Relaxed structures: Pbcn AlTaO4(001) on I41/amd ThCl4(101)

2 cells of AlTaO4(001) on 2 of ThCl4(101), with [100] along [010]; the film is strained by +0.6% and −4.7% in the plane and +2.1% along its normal. The learned potential PET-MAD placed the film on the substrate, for up to three pairs of terminations. DFT then relaxed up to 6 Å on each side of the interface, with the rest of the substrate held and the rest of the film rigid, and the same atoms of each slab alone.

The interface (32 Al, 64 Cl, 128 O, 32 Ta and 16 Th atoms), relaxed in r2SCAN+rVV10:
272
Lattice="-5.1047 6.8009 0 -9.0609 -6.8009 0 0 0 56" pbc="T T F"
Cl -7.732 -5.787 7.37
Cl -5.754 1.014 7.37
Cl -11.216 -3.101 8.179
Cl -4.133 -3.101 8.179
Cl -7.538 -2.329 8.624
Cl -9.45 0.202 8.618
Cl -2.368 0.202 8.618
Cl -5.56 4.472 8.624
Th -11.407 2.068 9.209
Th -4.324 2.068 9.209
Th -9.807 -2.048 10.376
Th -7.829 4.753 10.376
Cl -8.559 -4.417 10.903
Cl -11.743 -0.199 10.894
Cl -4.66 -0.199 10.894
Cl -6.581 2.384 10.903
Cl -10.014 3.109 11.296
Cl -2.931 3.109 11.296
Cl -7.928 -0.62 11.748
Cl -0.845 -0.621 11.748
Cl -10.133 -2.289 13.315
Cl -3.05 -2.289 13.315
Cl -7.965 -5.978 13.861
Cl -5.987 0.822 13.861
Cl -6.33 -2.766 14.217
Cl -9.529 1.496 14.217
Cl -2.446 1.496 14.217
Cl -4.352 4.035 14.217
Th -8.231 -0.862 14.646
Th -1.149 -0.862 14.646
Th -6.668 -5.005 16.051
Th -4.69 1.796 16.051
Cl -8.57 -3.101 16.48
Cl -10.475 -0.562 16.48
Cl -3.393 -0.562 16.48
Cl -6.592 3.7 16.48
Cl -8.912 -6.689 16.836
Cl -6.934 0.112 16.836
Cl -4.766 -3.578 17.383
Cl -2.788 3.223 17.383
Cl -7.006 -5.259 18.934
Cl -5.028 1.542 18.934
Cl -9.943 -2.147 19.48
Cl -2.861 -2.147 19.48
Cl -6.402 -1.474 19.836
Cl -8.308 1.065 19.836
Cl -1.225 1.065 19.836
Cl -4.424 5.327 19.836
Th -5.105 -3.832 20.265
Th -3.127 2.969 20.265
Th -8.646 -1.173 21.67
Th -1.563 -1.173 21.67
Cl -7.349 -3.531 22.099
Cl -10.548 0.731 22.099
Cl -3.465 0.731 22.099
Cl -5.371 3.27 22.099
Cl -10.89 -2.858 22.455
Cl -3.808 -2.858 22.455
Cl -8.723 -6.547 23.002
Cl -6.744 0.254 23.002
Cl -9.123 -1.346 24.465
Cl -6.983 5.333 24.523
Cl -10.017 -4.334 25.215
Cl -11.909 1.567 25.236
Cl -8.653 2.293 25.225
Cl -5.162 -1.787 25.534
Cl -5.416 2.075 25.558
Cl -12.468 -2.064 25.842
Th -7.271 0.004 25.844
Th -0.133 0.143 25.862
Cl -2.733 0.688 27.187
Th -5.489 -4.018 27.279
Cl -7.697 -2.396 27.423
Cl -9.53 0.202 27.425
Cl -5.995 5.051 27.804
Th -4.162 2.961 27.896
Cl -12.59 0.424 28.245
Cl -5.669 0.159 28.27
Cl -8.123 3.085 28.426
Cl -10.513 -3.389 28.495
O -5.497 -3.295 29.572
O -3.949 4.389 29.745
O -5.631 2.508 29.806
O -3.472 -0.984 29.91
O -7.915 -4.296 29.97
O -10.414 -0.923 29.981
O -8.067 0.438 29.957
O -1.371 0.836 29.96
Ta -9.611 -4.415 30.63
Ta -3.88 -2.602 30.617
Ta -12.07 -0.957 30.686
Ta -6.432 0.915 30.67
Al -6.314 -4.373 30.787
Al -8.785 -0.977 30.787
Al -2.91 0.525 30.782
Al -5.456 4.077 30.766
O -6.972 -1.066 31.438
O -7.206 3.968 31.369
O -9.307 -2.615 31.502
O -4.661 0.577 31.474
O -11.885 0.794 31.488
O -9.652 2.35 31.514
O -2.596 2.329 31.469
O -5.068 5.737 31.484
O -9.122 -5.306 32.337
O -6.886 -3.67 32.344
O -11.657 -1.9 32.289
O -4.624 -1.886 32.263
O -7.162 1.6 32.294
O -5.001 3.262 32.324
O -9.389 -0.273 32.359
O -2.45 -0.21 32.357
Al -7.422 -5.293 33.116
Ta -6.568 -1.975 33.122
Al -9.932 -1.921 33.097
Ta -0.709 -0.31 33.121
Al -4.156 -0.22 33.092
Ta -9.138 1.429 33.141
Ta -3.277 3.047 33.124
Al -6.691 3.228 33.107
O -10.478 -3.516 33.908
O -5.836 -0.247 33.897
O -13.013 -0.108 33.916
O -8.377 3.167 33.896
O -8.247 -1.885 33.975
O -3.666 1.41 33.964
O -10.822 1.51 33.97
O -6.21 4.828 33.964
O -7.938 -4.457 34.709
O -5.703 -2.815 34.736
O -10.491 -1.071 34.697
O -3.507 -0.955 34.703
O -6.046 2.449 34.702
O -3.839 4.134 34.743
O -8.259 0.595 34.751
O -1.289 0.73 34.752
Al -6.241 -4.43 35.544
Ta -3.828 -2.624 35.541
Al -8.793 -1.029 35.544
Al -2.987 0.671 35.547
Ta -6.38 0.776 35.541
Al -5.539 4.072 35.547
Ta -9.633 -4.325 35.55
Ta -12.185 -0.924 35.55
O -7.096 -0.981 36.348
O -9.648 2.419 36.348
O -9.287 -2.649 36.39
O -4.69 0.65 36.394
O -11.839 0.752 36.39
O -2.469 2.29 36.351
O -7.242 4.051 36.394
O -5.022 5.691 36.351
O -6.902 -3.679 37.126
O -9.455 -0.279 37.126
O -2.44 -0.179 37.123
O -4.992 3.222 37.123
O -9.097 -5.345 37.168
O -11.649 -1.945 37.168
O -4.66 -1.815 37.165
O -7.212 1.585 37.165
Al -7.394 -5.299 37.971
Ta -6.553 -2.006 37.965
Al -9.946 -1.899 37.971
Ta -0.747 -0.305 37.975
Al -4.14 -0.198 37.97
Ta -9.105 1.394 37.965
Ta -3.3 3.095 37.975
Al -6.692 3.202 37.97
O -10.467 -3.515 38.777
O -8.245 -1.876 38.817
O -5.841 -0.244 38.773
O -13.019 -0.114 38.777
O -3.645 1.421 38.814
O -10.797 1.524 38.817
O -8.394 3.156 38.773
O -6.198 4.822 38.814
O -7.943 -4.451 39.546
O -10.496 -1.05 39.546
O -5.725 -2.811 39.589
O -3.48 -0.948 39.551
O -8.277 0.589 39.589
O -1.287 0.718 39.593
O -6.033 2.452 39.551
O -3.839 4.119 39.593
Al -6.241 -4.43 40.393
Ta -9.633 -4.325 40.399
Ta -3.828 -2.624 40.39
Al -8.793 -1.029 40.393
Ta -12.185 -0.924 40.399
Al -2.987 0.671 40.396
Ta -6.38 0.776 40.39
Al -5.539 4.072 40.396
O -9.287 -2.649 41.239
O -7.096 -0.981 41.197
O -4.69 0.65 41.243
O -11.839 0.752 41.239
O -2.469 2.29 41.2
O -9.648 2.419 41.197
O -7.242 4.051 41.243
O -5.022 5.691 41.2
O -9.097 -5.345 42.017
O -6.902 -3.679 41.975
O -11.649 -1.945 42.017
O -4.66 -1.815 42.014
O -9.455 -0.279 41.975
O -2.44 -0.179 41.972
O -7.212 1.585 42.014
O -4.992 3.222 41.972
Al -7.394 -5.299 42.82
Ta -6.553 -2.006 42.814
Al -9.946 -1.899 42.82
Ta -0.747 -0.305 42.824
Al -4.14 -0.198 42.819
Ta -9.105 1.394 42.814
Ta -3.3 3.095 42.824
Al -6.692 3.202 42.819
O -10.485 -3.505 43.626
O -5.835 -0.265 43.624
O -13.037 -0.104 43.626
O -8.387 3.136 43.624
O -8.245 -1.859 43.667
O -3.629 1.424 43.667
O -10.798 1.541 43.667
O -6.181 4.825 43.667
O -7.919 -4.431 44.396
O -10.471 -1.031 44.396
O -3.453 -0.941 44.394
O -6.006 2.459 44.394
O -5.728 -2.82 44.461
O -8.28 0.58 44.461
O -1.296 0.714 44.466
O -3.848 4.115 44.466
Ta -9.595 -4.345 45.229
Ta -3.842 -2.576 45.226
Ta -12.147 -0.945 45.229
Ta -6.395 0.824 45.226
Al -6.269 -4.416 45.275
Al -8.822 -1.016 45.275
Al -2.982 0.638 45.276
Al -5.534 4.038 45.276
O -7.111 -1.011 46.036
O -2.499 2.282 46.034
O -9.663 2.39 46.036
O -5.052 5.682 46.034
O -9.327 -2.654 46.072
O -4.696 0.614 46.07
O -11.879 0.747 46.072
O -7.248 4.015 46.07
O -9.149 -5.255 46.849
O -11.701 -1.854 46.849
O -4.591 -1.89 46.844
O -7.144 1.511 46.844
O -6.868 -3.721 46.966
O -9.42 -0.321 46.966
O -2.481 -0.128 46.969
O -5.034 3.273 46.969
Ta -6.684 -1.885 47.637
Ta -0.666 -0.468 47.636
Ta -9.237 1.515 47.637
Ta -3.218 2.933 47.636
Al -7.38 -5.382 47.681
Al -9.932 -1.982 47.681
Al -4.221 -0.158 47.679
Al -6.774 3.242 47.679
O -8.295 -1.958 48.526
O -10.847 1.442 48.526
O -3.745 1.41 48.526
O -6.298 4.81 48.526
O -10.835 -3.213 48.639
O -5.653 -0.682 48.639
O -13.388 0.188 48.639
O -8.206 2.718 48.639

The strained slab of Pbcn AlTaO4(001) alone (32 Al, 128 O and 32 Ta atoms), relaxed in r2SCAN+rVV10:
192
Lattice="-5.1047 6.8009 0 -9.0609 -6.8009 0 0 0 32" pbc="T T F"
O -5.378 -3.123 6.558
O -7.93 0.277 6.558
O -1.486 1.127 6.559
O -4.038 4.528 6.559
O -7.898 -4.397 6.664
O -10.451 -0.997 6.664
O -3.411 -0.938 6.665
O -5.963 2.462 6.665
Ta -9.513 -4.459 7.542
Al -6.266 -4.364 7.512
Ta -3.921 -2.472 7.542
Ta -12.065 -1.058 7.542
Al -8.818 -0.963 7.512
Al -2.924 0.619 7.515
Ta -6.473 0.929 7.542
Al -5.476 4.02 7.515
O -9.323 -2.627 8.235
O -4.662 0.599 8.236
O -11.875 0.773 8.235
O -7.214 4 8.236
O -7.045 -1.082 8.335
O -9.597 2.318 8.335
O -2.542 2.355 8.338
O -5.094 5.756 8.339
O -6.876 -3.694 9.114
O -9.429 -0.293 9.114
O -2.449 -0.152 9.117
O -5.002 3.248 9.117
O -9.094 -5.327 9.153
O -11.646 -1.927 9.153
O -4.638 -1.827 9.153
O -7.191 1.574 9.153
Al -7.379 -5.33 9.909
Al -9.931 -1.929 9.909
Al -4.16 -0.179 9.909
Al -6.712 3.221 9.909
Ta -6.604 -1.999 9.95
Ta -0.744 -0.366 9.954
Ta -9.157 1.402 9.95
Ta -3.296 3.035 9.954
O -10.475 -3.526 10.725
O -5.848 -0.255 10.721
O -13.027 -0.125 10.726
O -8.4 3.146 10.721
O -8.282 -1.912 10.791
O -3.688 1.4 10.794
O -10.835 1.489 10.791
O -6.24 4.801 10.794
O -7.95 -4.477 11.511
O -10.502 -1.076 11.511
O -3.504 -0.963 11.513
O -6.056 2.438 11.513
O -5.716 -2.833 11.564
O -8.268 0.568 11.564
O -1.301 0.725 11.566
O -3.853 4.125 11.566
Al -6.251 -4.442 12.363
Ta -9.643 -4.337 12.369
Ta -3.838 -2.637 12.36
Al -8.804 -1.042 12.363
Ta -12.195 -0.937 12.369
Al -2.997 0.659 12.366
Ta -6.39 0.764 12.36
Al -5.549 4.059 12.366
O -9.297 -2.661 13.209
O -7.106 -0.994 13.167
O -4.7 0.637 13.213
O -11.85 0.739 13.209
O -2.479 2.277 13.17
O -9.658 2.407 13.167
O -7.252 4.038 13.213
O -5.032 5.678 13.17
O -6.912 -3.692 13.945
O -9.465 -0.291 13.945
O -2.45 -0.191 13.941
O -5.002 3.209 13.941
O -9.107 -5.358 13.987
O -11.659 -1.957 13.987
O -4.67 -1.828 13.984
O -7.223 1.573 13.984
Al -7.404 -5.312 14.79
Ta -6.563 -2.019 14.783
Al -9.957 -1.911 14.79
Ta -0.757 -0.318 14.794
Al -4.15 -0.211 14.789
Ta -9.115 1.382 14.783
Ta -3.31 3.083 14.794
Al -6.702 3.19 14.789
O -10.477 -3.527 15.596
O -8.255 -1.889 15.636
O -5.852 -0.257 15.592
O -13.03 -0.127 15.596
O -3.655 1.409 15.633
O -10.807 1.512 15.636
O -8.404 3.144 15.592
O -6.208 4.809 15.633
O -7.954 -4.464 16.365
O -5.735 -2.824 16.407
O -10.506 -1.063 16.365
O -3.49 -0.961 16.37
O -8.287 0.577 16.407
O -1.297 0.706 16.412
O -6.043 2.44 16.37
O -3.849 4.106 16.412
Al -6.251 -4.442 17.212
Ta -9.643 -4.337 17.218
Ta -3.838 -2.637 17.209
Al -8.804 -1.042 17.212
Ta -12.195 -0.937 17.218
Al -2.997 0.659 17.215
Ta -6.39 0.764 17.209
Al -5.549 4.059 17.215
O -7.106 -0.994 18.016
O -2.479 2.277 18.019
O -9.658 2.407 18.016
O -5.032 5.678 18.019
O -9.297 -2.661 18.058
O -4.7 0.637 18.062
O -11.85 0.739 18.058
O -7.252 4.038 18.062
O -9.107 -5.358 18.836
O -6.912 -3.692 18.794
O -11.659 -1.957 18.836
O -4.67 -1.828 18.833
O -9.465 -0.291 18.794
O -2.45 -0.191 18.791
O -7.223 1.573 18.833
O -5.002 3.209 18.791
Al -7.404 -5.312 19.639
Ta -6.563 -2.019 19.633
Al -9.957 -1.911 19.639
Ta -0.757 -0.318 19.643
Al -4.15 -0.211 19.638
Ta -9.115 1.382 19.633
Ta -3.31 3.083 19.643
Al -6.702 3.19 19.638
O -10.495 -3.517 20.445
O -5.845 -0.277 20.443
O -13.047 -0.117 20.445
O -8.397 3.123 20.443
O -8.256 -1.872 20.486
O -3.639 1.412 20.486
O -10.808 1.529 20.486
O -6.192 4.812 20.486
O -7.929 -4.444 21.215
O -10.481 -1.043 21.215
O -3.463 -0.954 21.213
O -6.016 2.447 21.213
O -5.738 -2.833 21.28
O -8.29 0.568 21.28
O -1.306 0.701 21.285
O -3.859 4.102 21.285
Ta -9.605 -4.358 22.048
Ta -3.853 -2.589 22.045
Ta -12.157 -0.957 22.048
Ta -6.405 0.812 22.045
Al -6.279 -4.429 22.093
Al -8.832 -1.028 22.093
Al -2.992 0.625 22.095
Al -5.545 4.026 22.095
O -9.337 -2.667 22.891
O -7.121 -1.023 22.855
O -4.706 0.602 22.889
O -11.889 0.734 22.891
O -2.509 2.269 22.853
O -9.673 2.377 22.855
O -7.258 4.002 22.889
O -5.062 5.67 22.853
O -9.159 -5.267 23.668
O -11.711 -1.867 23.668
O -4.601 -1.902 23.663
O -7.154 1.498 23.663
O -6.878 -3.734 23.785
O -9.43 -0.333 23.785
O -2.491 -0.14 23.788
O -5.044 3.26 23.788
Al -7.39 -5.395 24.5
Al -9.943 -1.994 24.5
Ta -6.694 -1.898 24.456
Ta -0.676 -0.48 24.455
Al -4.231 -0.171 24.498
Ta -9.247 1.502 24.456
Ta -3.228 2.92 24.455
Al -6.784 3.23 24.498
O -8.305 -1.971 25.345
O -10.857 1.429 25.345
O -3.756 1.397 25.345
O -6.308 4.798 25.345
O -10.846 -3.225 25.458
O -5.663 -0.695 25.458
O -13.398 0.175 25.458
O -8.216 2.706 25.458
